Relaxed surfaces of Na2Pd9Hg (P4/mmm)

Miller indices refer to the conventional cell with roughly a = 4.0 Å, c = 12.1 Å. A slab's termination, or an adsorbate's site, needn't be the most stable one. Unless it was free, the lattice is the bulk crystal's, which may come from another functional.

A (113) slab (5 Hg, 10 Na and 45 Pd atoms, net moment 6 μB), relaxed in r2SCAN:
60
Lattice="5.6338 0 0 2.8169 14.6503 0 0 0 24.0571" pbc="T T F"
Na 2.817 4.899 6.745
Na 5.633 0.014 6.768
Hg 5.633 9.8 7.229
Pd 1.413 2.454 7.542
Pd 4.221 2.454 7.542
Pd 5.633 4.883 7.538
Pd 4.253 7.355 7.482
Pd 7.014 7.355 7.482
Pd 2.816 9.811 7.464
Pd 4.235 12.209 7.536
Pd 7.032 12.208 7.536
Pd 2.817 0.027 7.552
Pd 1.378 0.812 9.725
Pd 4.255 0.812 9.725
Pd 2.817 3.289 9.718
Pd 1.44 5.687 9.702
Pd 4.193 5.687 9.702
Hg 2.817 8.159 9.736
Pd 2.817 13.106 9.697
Na 5.634 3.26 9.772
Pd 5.634 8.165 9.752
Pd 4.238 10.597 9.753
Pd 7.029 10.597 9.754
Na 5.634 13.044 9.785
Na 2.817 1.615 12.023
Pd 5.634 1.626 12.01
Pd 1.414 4.069 12.013
Pd 4.22 4.069 12.013
Pd 2.817 6.526 12.029
Hg 5.634 6.526 12.029
Pd 4.22 8.982 12.044
Pd 7.047 8.983 12.044
Na 2.817 11.437 12.035
Pd 5.634 11.426 12.047
Pd 4.225 13.851 12.029
Pd 7.042 13.851 12.029
Na 5.634 0.008 14.272
Pd 1.396 2.455 14.304
Pd 4.239 2.455 14.303
Hg 2.817 4.893 14.321
Pd 5.634 4.887 14.305
Pd 2.817 9.763 14.339
Na 5.634 9.792 14.285
Pd 4.256 12.24 14.332
Pd 7.012 12.239 14.332
Pd 1.441 7.365 14.356
Pd 4.194 7.364 14.355
Pd 5.634 14.596 14.36
Pd 1.399 0.843 16.521
Pd 4.236 0.843 16.521
Pd 5.634 8.169 16.519
Pd 4.221 10.598 16.515
Pd 7.047 10.598 16.515
Pd 2.817 13.025 16.505
Pd 2.817 3.241 16.593
Pd 1.381 5.697 16.575
Pd 4.253 5.697 16.575
Hg 5.635 3.252 16.828
Na 2.817 8.153 17.312
Na 5.634 13.037 17.289

A (112) slab (8 Hg, 16 Na and 72 Pd atoms, net moment 9.3 μB), relaxed in r2SCAN:
96
Lattice="5.6338 0 0 0 26.4542 0 0 0 25.0145" pbc="T T F"
Hg 2.817 25.238 7.414
Na 0 6.87 7.469
Na 0 20.354 7.641
Pd 0 25.193 7.64
Pd 1.456 9.347 7.86
Pd 4.178 9.347 7.86
Na 2.817 2.153 8.13
Pd 1.438 22.847 8.081
Pd 4.195 22.847 8.081
Pd 2.817 6.994 8.324
Na 2.817 15.637 8.349
Pd 2.817 20.485 8.543
Pd 1.418 4.671 8.769
Pd 4.216 4.671 8.769
Pd 1.415 18.133 8.897
Pd 4.219 18.133 8.897
Pd 0 2.365 9.197
Pd 0 15.756 9.225
Pd 1.411 13.355 9.512
Pd 4.223 13.355 9.512
Pd 1.428 0.033 9.6
Pd 4.206 0.033 9.6
Hg 0 10.929 9.594
Pd 2.817 10.904 9.733
Pd 2.817 24.097 10.141
Hg 0 24.073 10.152
Pd 1.379 8.349 10.268
Pd 4.254 8.349 10.268
Pd 1.387 21.649 10.555
Pd 4.247 21.649 10.555
Pd 0 5.981 10.694
Na 2.817 5.929 10.82
Pd 0 19.315 10.902
Na 2.817 19.27 11.041
Pd 1.436 3.539 11.223
Pd 4.198 3.539 11.223
Pd 1.437 16.854 11.272
Pd 4.196 16.854 11.272
Pd 2.817 14.523 11.525
Pd 2.817 1.232 11.628
Na 0 14.457 11.666
Na 0 1.196 11.755
Pd 1.396 12.025 11.902
Pd 4.238 12.025 11.902
Pd 1.409 25.28 12.225
Pd 4.225 25.28 12.225
Pd 0 9.639 12.303
Hg 2.817 9.636 12.316
Pd 0 22.844 12.711
Hg 2.817 22.847 12.699
Pd 1.409 7.203 12.789
Pd 4.225 7.203 12.789
Pd 1.396 20.457 13.112
Pd 4.238 20.457 13.112
Na 0 4.832 13.259
Na 0 18.025 13.349
Pd 2.817 4.796 13.387
Pd 2.817 17.959 13.49
Pd 1.437 15.628 13.743
Pd 4.196 15.628 13.743
Pd 1.436 2.489 13.792
Pd 4.198 2.489 13.792
Na 2.817 13.212 13.974
Pd 0 13.167 14.113
Na 2.817 0.099 14.194
Pd 0 0.047 14.32
Pd 1.387 10.834 14.459
Pd 4.247 10.834 14.459
Pd 1.379 24.133 14.747
Pd 4.254 24.133 14.747
Hg 0 8.41 14.863
Pd 2.817 8.385 14.873
Pd 2.817 21.579 15.282
Pd 1.428 5.995 15.414
Pd 4.206 5.995 15.414
Hg 0 21.553 15.421
Pd 1.411 19.128 15.503
Pd 4.223 19.128 15.503
Pd 0 3.663 15.818
Pd 0 16.727 15.789
Pd 1.415 14.349 16.118
Pd 4.219 14.349 16.118
Pd 1.418 1.357 16.246
Pd 4.216 1.357 16.246
Pd 2.817 11.997 16.471
Na 2.817 16.846 16.666
Pd 2.817 25.489 16.691
Na 2.817 3.876 16.884
Pd 1.438 9.636 16.933
Pd 4.195 9.636 16.933
Pd 1.456 23.135 17.154
Pd 4.178 23.135 17.154
Pd 0 7.29 17.375
Na 0 12.128 17.373
Na 0 25.613 17.545
Hg 2.817 7.244 17.601

A (001) slab (1 Hg, 2 Na and 9 Pd atoms, net moment 1 μB), relaxed in r2SCAN with the first 4 atoms held:
12
Lattice="3.9837 0 0 0 3.9837 0 0 0 24.794" pbc="T T F"
Pd 1.992 1.992 11.348
Na 0 0 11.353
Pd 1.992 0 13.347
Pd 0 1.992 13.347
Na 0 0 7.017
Pd 1.992 1.992 7.623
Pd 1.992 0 9.384
Pd 0 1.992 9.384
Pd 1.992 1.992 15.346
Hg 0 0 15.373
Pd 1.992 0 17.344
Pd 0 1.992 17.344

A (110) slab (4 Hg, 8 Na and 36 Pd atoms, net moment 3.9 μB), relaxed in r2SCAN:
48
Lattice="5.6338 0 0 0 11.9673 0 0 0 26.0876" pbc="T T F"
Pd 5.578 5.924 7.666
Pd 1.32 10.058 7.665
Pd 4.194 10.058 7.665
Na 2.757 7.56 8.117
Na 2.759 3.919 8.256
Hg 2.758 0.205 8.646
Pd 5.574 0.122 8.892
Pd 5.574 8.1 8.972
Pd 5.576 3.828 9.11
Pd 1.347 5.952 10.098
Pd 4.17 5.952 10.098
Pd 1.393 1.999 10.28
Pd 4.123 1.999 10.28
Pd 1.395 9.981 10.284
Pd 4.121 9.981 10.284
Pd 2.758 4.063 11.51
Pd 2.758 7.867 11.452
Pd 2.758 0.011 11.649
Hg 5.575 0.009 11.658
Na 5.575 7.912 11.685
Na 5.575 4.046 11.769
Pd 1.35 5.984 13.044
Pd 4.166 5.984 13.044
Pd 1.35 9.923 13.015
Pd 4.167 9.923 13.015
Pd 1.35 2.044 13.073
Pd 4.167 2.044 13.073
Na 2.758 7.921 14.319
Na 2.758 4.055 14.403
Hg 2.758 11.958 14.429
Pd 5.575 11.956 14.439
Pd 5.575 4.1 14.636
Pd 5.575 7.904 14.577
Pd 1.304 1.986 15.804
Pd 4.212 1.986 15.804
Pd 1.306 9.968 15.808
Pd 4.21 9.968 15.808
Pd 1.353 6.016 15.99
Pd 4.164 6.016 15.989
Pd 2.759 8.14 16.978
Pd 2.757 3.867 17.116
Pd 2.758 11.845 17.195
Hg 5.574 11.763 17.441
Na 5.576 8.049 17.832
Na 5.574 4.407 17.971
Pd 1.377 1.909 18.423
Pd 4.137 1.909 18.423
Pd 2.761 6.043 18.421
